Tetragonal Ba2LiAuO4 from first principles

Ba2LiAuO4 was built from Sr2AgAuO4 (C2/m; itself a constructed crystal) by replacing Sr by Ba, then replacing Ag by Li.

Method
Our DFT code relaxed the cell in PBEsol, with our DFT code's soft PAW datasets, plane waves to 420 eV, Gaussian smearing of 0.02 eV. A copy was also relaxed with the hybrid HSE06 (our DFT code) and the machine-learned potential SevenNet-l3i5.

Computing times, on virtual CPUs of a shared Intel Xeon server
Method | k-points | One run
PBEsol (our DFT code) | 5×5×7 | 48 s on 1 CPU
SCAN+rVV10 (VASP) | 5×5×7 | not given
HSE06 (our DFT code) | 3×3×4 | 96 s on 1 CPU
CAM-B3LYP (our DFT code) | 3×3×4 | 2.1 min on 1 CPU
SevenNet-l3i5 | n/a | under 1 s on 1 CPU
One run is the wall time to compute the 8-atom cell from scratch, at fixed geometry with those k-points, plus any analysis of its bands, orbitals and charges, which differs between methods. Semilocal runs correct the energies, forces and stresses of HSE06 (our DFT code) and CAM-B3LYP (our DFT code) for a coarse k-mesh, and a single run's time leaves them out.

The cell's proportions changed by 28% as it relaxed. The HSE06 k-mesh is coarse, which can put its gap about 0.05 eV off.

Properties
Method | Band gap (eV) | Formation energy (eV/atom) | Volume per atom (Å³) | Bulk modulus (GPa)
PBEsol | 0.96 | −1.889 | 15.59 | 87
HSE06 | 2.49 | −1.806 | 15.90 | 85
SevenNet-l3i5 | n/a | −1.792 | 16.71 | 70

In PBEsol the gap is indirect; the valence edge is mainly O p. CAM-B3LYP typically makes a semiconductor's gap 2.5 eV too wide. The hybrid CAM-B3LYP in our DFT code disagrees on the band gap, giving 5.50 eV. r2SCAN in the program VASP has no result, as it relaxes the parent to another structure. r2SCAN in our DFT code has no result, as it relaxes the parent to another structure.

Stability
At 0 K, PBEsol finds no imaginary vibration at the zone centre, though the hybrid CAM-B3LYP in our DFT code finds it unstable, with imaginary vibration at the zone centre (down to 80i cm⁻¹).

Structure
The crystal is tetragonal (P4/mmm). Its primitive cell in POSCAR format:
Ba2LiAuO4
1.0
4.1108 -4.1109 0.0331
4.1108 4.1109 0.0331
-0.0297 0 3.6903
O Ba Li Au
4 2 1 1
Direct
0.7459 0.2541 0
0.2541 0.7459 0
0.2541 0.2541 0
0.7459 0.7459 0
0 0.5 0.5
0.5 0 0.5
0 0 0
0.5 0.5 0